Relaxed point defects in CuAsS2 (Pnma)

Each is one defect in a periodic cell, named by the atoms that it adds and removes. Nearby atoms may have rearranged, and its site needn't be the most stable one. Unless it was free, the lattice is the bulk crystal's, which may come from another functional.

Cu in place of one As atom (As23Cu25S48, charge -2), loosely relaxed in r2SCAN+rVV10:
96
Lattice="-11.7718 0 0 -5.8859 10.7825 0 0 0 -14.3094" pbc="T T T"
As -13.176 2.608 -13.479
As -7.31 9.932 -13.467
As -7.351 2.696 -13.293
As -13.25 9.873 -13.287
As -13.313 6.259 -13.212
As -7.419 6.312 -13.224
S -11.019 2.693 -12.953
S -16.916 9.858 -12.967
S -5.16 2.702 -12.901
S -11.095 6.285 -12.903
S -5.205 6.279 -12.912
S -11.054 9.857 -12.902
Cu -10.264 0.877 -11.889
S -2.109 0.886 -11.937
S -8.015 0.896 -11.832
Cu -4.366 0.886 -11.808
Cu -10.309 4.487 -11.781
S -8.053 4.465 -11.804
S -13.932 4.577 -11.79
Cu -10.266 8.045 -11.761
S -8.021 8.021 -11.791
S -13.935 8.124 -11.793
Cu -4.417 8.077 -11.791
Cu -4.406 4.514 -11.749
Cu -1.436 0.89 -9.76
S -10.948 0.891 -9.69
Cu -7.322 0.89 -9.677
S -5.067 0.896 -9.657
Cu -13.211 4.527 -9.662
Cu -7.339 4.505 -9.665
Cu -13.206 8.066 -9.659
Cu -7.31 8.05 -9.654
S -10.958 4.498 -9.614
S -5.084 4.496 -9.602
S -10.957 8.084 -9.611
S -5.059 8.075 -9.616
S -2.212 2.688 -8.584
S -8.101 9.89 -8.573
S -8.112 2.69 -8.532
S -13.983 6.3 -8.466
S -8.1 6.287 -8.47
S -14 9.888 -8.523
As -10.317 2.688 -8.165
As -4.401 2.7 -8.167
As -16.209 9.912 -8.164
As -10.294 9.899 -8.168
As -10.308 6.288 -8.107
As -4.42 6.312 -8.101
As -7.341 0.886 -6.159
As -7.34 4.489 -6.174
As -13.231 8.064 -6.172
As -1.425 0.894 -6.145
As -13.209 4.464 -6.11
As -7.333 8.098 -6.104
S -3.628 0.903 -5.766
S -9.548 4.491 -5.808
S -3.64 4.486 -5.774
S -15.433 8.076 -5.792
S -9.531 8.09 -5.759
S -9.535 0.906 -5.743
S -6.694 2.7 -4.682
S -12.568 6.283 -4.662
S -6.682 6.292 -4.664
S -12.575 9.888 -4.683
S -12.568 2.658 -4.616
Cu -10.321 2.725 -4.596
Cu -4.451 2.705 -4.648
Cu -10.314 6.28 -4.622
Cu -4.428 6.285 -4.615
Cu -16.193 9.875 -4.614
Cu -10.328 9.896 -4.645
S -6.671 9.937 -4.621
Cu -1.551 2.634 -2.488
Cu -7.334 2.747 -2.518
S -3.799 2.714 -2.482
Cu -13.248 6.264 -2.492
S -9.62 6.303 -2.48
Cu -7.364 6.329 -2.499
S -3.727 6.269 -2.477
S -15.474 9.842 -2.456
Cu -13.226 9.864 -2.52
S -9.668 9.876 -2.482
Cu -7.417 9.986 -2.496
S -9.586 2.735 -2.446
Cu -10.635 0.894 -1.793
S -6.606 0.905 -1.382
S -12.45 4.439 -1.417
S -6.583 4.523 -1.365
S -12.472 8.075 -1.38
S -6.575 8.16 -1.428
As -16.118 8.174 -1.051
As -4.412 0.9 -1.011
S -0.929 0.915 -1.036
As -10.222 4.412 -1.044
As -4.383 4.528 -0.985
As -10.279 8.055 -0.998

Cu in place of one As atom (As23Cu25S48, charge -1, atomic moments summing to 0.9 μB), loosely relaxed in r2SCAN+rVV10:
96
Lattice="-11.7718 0 0 -5.8859 10.7825 0 0 0 -14.3094" pbc="T T T"
As -13.184 2.622 -13.428
As -7.322 9.916 -13.409
As -7.366 2.697 -13.301
As -13.255 9.874 -13.294
As -13.318 6.271 -13.223
As -7.434 6.305 -13.239
S -16.923 9.864 -12.95
S -11.027 2.682 -12.93
S -5.176 2.701 -12.887
S -11.102 6.267 -12.883
S -5.218 6.275 -12.898
S -11.058 9.856 -12.899
Cu -10.259 0.869 -11.865
S -2.115 0.889 -11.912
S -8.007 0.887 -11.823
Cu -4.371 0.884 -11.807
Cu -10.311 4.464 -11.769
S -8.046 4.465 -11.791
Cu -4.397 4.512 -11.752
S -13.922 4.554 -11.793
Cu -10.273 8.037 -11.77
S -8.025 8.023 -11.795
S -13.935 8.112 -11.788
Cu -4.421 8.071 -11.789
S -10.955 0.899 -9.67
Cu -7.324 0.89 -9.666
Cu -1.442 0.891 -9.738
Cu -13.213 4.523 -9.659
Cu -7.337 4.508 -9.653
Cu -13.206 8.065 -9.653
Cu -7.328 8.063 -9.651
S -5.072 0.898 -9.649
S -10.962 4.511 -9.603
S -5.083 4.508 -9.601
S -10.959 8.09 -9.611
S -5.079 8.086 -9.611
S -2.225 2.69 -8.58
S -8.106 9.9 -8.557
S -8.113 2.694 -8.532
S -13.981 6.295 -8.471
S -8.097 6.294 -8.471
S -13.991 9.885 -8.519
As -10.313 2.69 -8.151
As -4.415 2.701 -8.161
As -16.198 9.91 -8.156
As -10.3 9.902 -8.161
As -10.303 6.298 -8.106
As -4.418 6.32 -8.106
As -7.343 0.889 -6.16
As -7.338 4.487 -6.174
As -13.228 8.067 -6.172
As -1.434 0.894 -6.141
As -13.211 4.466 -6.122
As -7.327 8.095 -6.117
S -9.542 0.899 -5.755
S -3.635 0.903 -5.769
S -9.548 4.498 -5.822
S -3.644 4.491 -5.779
S -15.433 8.076 -5.801
S -9.526 8.088 -5.755
S -6.686 2.699 -4.689
S -12.568 6.28 -4.668
S -6.683 6.289 -4.669
S -12.57 9.891 -4.689
S -12.56 2.667 -4.63
Cu -10.309 2.729 -4.627
Cu -4.444 2.706 -4.649
Cu -10.313 6.277 -4.629
Cu -4.428 6.29 -4.625
Cu -16.186 9.869 -4.621
Cu -10.323 9.896 -4.645
S -6.669 9.923 -4.63
Cu -1.544 2.644 -2.49
S -9.576 2.73 -2.479
Cu -7.329 2.747 -2.516
S -3.792 2.719 -2.481
Cu -13.252 6.255 -2.495
S -9.614 6.292 -2.485
Cu -7.354 6.333 -2.498
S -3.734 6.281 -2.484
S -15.462 9.854 -2.469
Cu -13.215 9.863 -2.516
S -9.666 9.876 -2.483
Cu -7.408 9.978 -2.497
Cu -10.659 0.898 -1.841
S -6.599 0.903 -1.388
S -12.451 4.439 -1.415
S -6.575 4.524 -1.374
S -12.459 8.068 -1.396
S -6.564 8.164 -1.429
S -0.919 0.918 -1.085
As -10.219 4.4 -1.059
As -16.108 8.181 -1.056
As -4.405 0.903 -1.015
As -4.377 4.531 -0.993
As -10.266 8.054 -1.004

As in place of one S atom (As25Cu24S47, charge -1), relaxed in r2SCAN+rVV10:
96
Lattice="-11.7718 0 0 -5.8859 10.7825 0 0 0 -14.3094" pbc="T T T"
As -7.35 2.686 -13.309
As -1.487 2.696 -13.338
As -13.265 6.295 -13.308
As -7.377 6.278 -13.307
As -13.233 9.884 -13.306
As -7.369 9.871 -13.336
S -11.047 2.708 -12.978
S -11.057 6.285 -12.951
S -16.927 9.847 -12.987
S -5.156 2.69 -12.912
S -5.17 6.272 -12.947
S -11.037 9.866 -12.922
Cu -10.207 0.884 -11.935
S -2.134 0.895 -11.866
S -7.986 0.893 -11.833
Cu -4.384 0.881 -11.783
S -13.904 4.493 -11.831
Cu -10.28 4.49 -11.792
S -8.026 4.49 -11.822
Cu -4.389 4.495 -11.773
Cu -16.154 8.062 -11.801
S -13.905 8.091 -11.819
Cu -10.262 8.055 -11.785
S -8.012 8.088 -11.83
As -10.997 0.89 -9.737
Cu -7.345 0.889 -9.652
Cu -1.546 0.887 -9.665
Cu -13.236 4.498 -9.664
S -10.979 4.491 -9.65
Cu -7.349 4.485 -9.665
Cu -13.221 8.083 -9.66
Cu -7.332 8.068 -9.661
S -5.089 0.888 -9.624
S -5.096 4.512 -9.626
S -10.974 8.053 -9.632
S -5.082 8.077 -9.649
S -8.101 2.697 -8.49
S -2.266 2.697 -8.539
S -14.016 6.294 -8.527
S -8.127 6.283 -8.526
S -13.982 9.876 -8.482
S -8.146 9.874 -8.53
As -10.362 2.677 -8.188
As -10.332 6.263 -8.157
As -4.448 6.323 -8.153
As -16.242 9.901 -8.178
As -4.462 2.718 -8.141
As -10.344 9.866 -8.143
As -7.355 0.888 -6.174
As -1.466 0.887 -6.189
As -7.343 4.46 -6.156
As -13.208 4.482 -6.142
As -13.226 8.096 -6.143
As -7.32 8.074 -6.139
S -9.547 0.903 -5.774
S -3.668 0.897 -5.796
S -3.647 4.495 -5.769
S -9.53 8.077 -5.758
S -9.51 4.506 -5.723
S -15.39 8.069 -5.701
S -12.577 2.679 -4.683
S -6.684 2.691 -4.675
S -12.554 6.251 -4.659
S -6.669 6.32 -4.663
Cu -16.211 9.896 -4.65
S -12.572 9.896 -4.671
S -6.69 9.903 -4.681
Cu -10.33 2.705 -4.647
Cu -4.437 2.7 -4.642
Cu -10.309 6.289 -4.607
Cu -4.422 6.276 -4.603
Cu -10.321 9.89 -4.646
S -9.634 2.696 -2.485
Cu -7.383 2.72 -2.515
S -3.741 2.69 -2.487
Cu -1.492 2.715 -2.523
Cu -13.259 6.288 -2.517
S -9.626 6.291 -2.458
Cu -7.374 6.292 -2.519
S -3.739 6.275 -2.457
S -15.523 9.888 -2.489
Cu -13.269 9.899 -2.513
S -9.632 9.892 -2.49
Cu -7.38 9.901 -2.523
S -6.591 0.911 -1.376
S -0.705 0.91 -1.378
S -12.482 4.499 -1.366
S -6.587 4.503 -1.368
S -12.473 8.095 -1.389
S -6.595 8.097 -1.387
As -10.268 0.904 -1.01
As -4.385 0.901 -1.008
As -10.283 4.474 -0.973
As -4.382 4.493 -0.989
As -16.173 8.111 -0.976
As -10.273 8.089 -0.993

As in place of one Cu atom (As25Cu23S48, charge +2), loosely relaxed in r2SCAN+rVV10:
96
Lattice="-11.7718 0 0 -5.8859 10.7825 0 0 0 -14.3094" pbc="T T T"
As -1.528 2.721 -13.359
As -7.344 2.848 -13.423
As -13.221 9.721 -13.428
As -7.403 9.856 -13.351
As -13.239 6.248 -13.306
As -7.351 6.332 -13.305
S -11.014 2.822 -13.083
S -16.898 9.757 -13.056
S -5.194 2.679 -12.915
S -11.03 6.273 -12.92
S -5.145 6.292 -12.919
S -11.071 9.878 -12.927
S -8 4.537 -11.85
S -13.881 8.047 -11.852
S -8.168 0.899 -11.849
Cu -4.361 0.881 -11.774
S -2.064 0.901 -11.819
S -13.884 4.448 -11.829
Cu -4.374 4.47 -11.799
Cu -10.254 8.087 -11.801
S -7.999 8.133 -11.826
As -10.509 0.91 -11.736
Cu -10.264 4.501 -11.742
Cu -16.14 8.055 -11.739
Cu -7.428 0.887 -9.715
S -5.152 0.888 -9.658
Cu -13.218 4.48 -9.662
Cu -7.349 4.48 -9.67
S -5.093 4.477 -9.652
Cu -13.224 8.09 -9.665
Cu -7.32 8.092 -9.658
Cu -1.485 0.887 -9.633
S -10.966 4.475 -9.594
S -10.976 8.092 -9.65
S -5.075 8.093 -9.591
S -11.043 0.875 -9.166
S -14.013 6.285 -8.564
S -8.125 6.292 -8.564
S -8.108 2.696 -8.485
S -2.272 2.695 -8.534
S -13.983 9.877 -8.468
S -8.154 9.876 -8.522
As -4.476 2.703 -8.16
As -10.325 6.319 -8.174
As -4.443 6.269 -8.178
As -10.359 9.88 -8.16
As -10.272 2.808 -7.935
As -16.146 9.768 -7.917
As -7.325 0.89 -6.174
As -1.489 0.891 -6.176
As -13.222 4.482 -6.157
As -7.309 4.49 -6.157
As -7.338 8.075 -6.156
As -13.191 8.069 -6.148
S -9.533 0.899 -5.771
S -3.68 0.902 -5.78
S -9.521 4.514 -5.77
S -3.657 4.479 -5.81
S -9.541 8.093 -5.792
S -15.395 8.062 -5.746
S -12.576 2.698 -4.692
Cu -10.331 2.719 -4.654
S -6.683 2.707 -4.687
S -12.568 6.287 -4.66
S -6.682 6.279 -4.666
Cu -4.434 6.255 -4.656
Cu -16.22 9.879 -4.657
S -12.57 9.879 -4.686
S -6.696 9.879 -4.692
Cu -4.438 2.713 -4.642
Cu -10.32 6.306 -4.647
Cu -10.323 9.886 -4.649
S -9.612 2.719 -2.524
Cu -7.369 2.721 -2.533
S -3.741 2.698 -2.488
Cu -1.49 2.715 -2.529
S -3.746 6.231 -2.503
Cu -13.26 6.298 -2.512
S -9.63 6.336 -2.504
Cu -7.374 6.283 -2.51
S -15.499 9.861 -2.529
Cu -13.255 9.892 -2.532
S -9.632 9.882 -2.492
Cu -7.378 9.891 -2.53
S -6.598 0.908 -1.387
S -0.67 0.904 -1.407
S -12.463 4.502 -1.389
S -6.57 8.088 -1.401
S -6.609 4.483 -1.325
S -12.495 8.106 -1.342
As -10.226 0.897 -1.103
As -16.134 8.036 -1.053
As -4.399 0.897 -1.006
As -10.254 4.536 -1.038
As -4.371 4.462 -0.999
As -10.257 8.111 -1.004

As in place of one Cu atom (As25Cu23S48, charge +1, atomic moments summing to 0.6 μB), relaxed in r2SCAN+rVV10:
96
Lattice="-11.7718 0 0 -5.8859 10.7825 0 0 0 -14.3094" pbc="T T T"
As -1.535 2.731 -13.425
As -7.355 2.803 -13.357
As -7.357 9.838 -13.414
As -13.253 6.264 -13.314
As -7.377 6.325 -13.307
As -13.246 9.772 -13.335
S -11.06 2.859 -13.229
S -16.909 9.77 -13.145
S -5.196 2.675 -12.901
S -11.057 6.285 -12.91
S -5.176 6.28 -12.909
S -11.08 9.88 -12.901
S -2.057 0.908 -11.879
S -13.891 4.451 -11.851
Cu -4.337 0.884 -11.776
Cu -10.287 4.462 -11.782
S -8.025 4.519 -11.838
Cu -4.375 4.471 -11.804
Cu -16.165 8.083 -11.786
S -13.908 8.06 -11.835
Cu -10.254 8.084 -11.803
S -8.001 8.127 -11.841
S -8.117 0.925 -11.739
As -10.392 1.115 -11.459
Cu -1.451 0.882 -9.711
Cu -13.207 4.465 -9.685
Cu -7.345 4.477 -9.671
S -5.089 4.463 -9.656
Cu -13.217 8.08 -9.665
S -10.969 8.087 -9.652
Cu -7.309 8.087 -9.671
Cu -7.369 0.884 -9.615
S -5.107 0.88 -9.647
S -10.953 4.453 -9.613
S -5.06 8.088 -9.616
S -11.008 0.846 -9.176
S -2.244 2.675 -8.555
S -14.01 6.265 -8.576
S -8.122 6.293 -8.569
S -8.099 2.709 -8.452
S -8.125 9.886 -8.547
S -13.976 9.851 -8.441
As -4.439 2.688 -8.153
As -4.443 6.247 -8.197
As -10.325 6.317 -8.188
As -10.324 9.881 -8.158
As -10.261 2.831 -7.915
As -16.135 9.686 -7.896
As -1.474 0.884 -6.185
As -13.214 4.483 -6.177
As -7.306 4.48 -6.158
As -7.328 8.068 -6.172
As -7.327 0.886 -6.148
As -13.187 8.069 -6.147
S -3.667 0.902 -5.789
S -9.52 4.521 -5.757
S -3.651 4.471 -5.835
S -9.535 8.103 -5.814
S -9.528 0.888 -5.738
S -15.389 8.045 -5.728
S -12.568 2.697 -4.71
S -6.682 2.71 -4.671
S -12.567 6.284 -4.672
S -6.686 6.271 -4.68
S -12.571 9.87 -4.668
Cu -10.324 9.887 -4.652
S -6.68 9.869 -4.704
Cu -10.325 2.722 -4.642
Cu -4.437 2.716 -4.648
Cu -4.438 6.223 -4.65
Cu -10.317 6.33 -4.647
Cu -16.202 9.858 -4.625
Cu -1.495 2.717 -2.557
Cu -7.385 9.896 -2.554
S -9.635 2.715 -2.492
Cu -7.385 2.73 -2.514
S -3.742 2.695 -2.5
S -3.759 6.238 -2.498
Cu -13.277 6.314 -2.538
S -9.636 6.336 -2.509
Cu -7.384 6.264 -2.532
S -15.527 9.864 -2.469
Cu -13.276 9.889 -2.516
S -9.635 9.893 -2.502
S -6.605 0.908 -1.398
S -0.703 0.907 -1.428
S -12.501 4.522 -1.439
S -12.491 8.099 -1.367
S -6.628 8.077 -1.429
S -6.606 4.491 -1.331
As -10.266 0.901 -1.045
As -4.413 0.899 -1.021
As -10.305 4.5 -1.009
As -4.361 4.493 -1.037
As -10.264 8.095 -1.034
As -4.447 8.099 -0.95
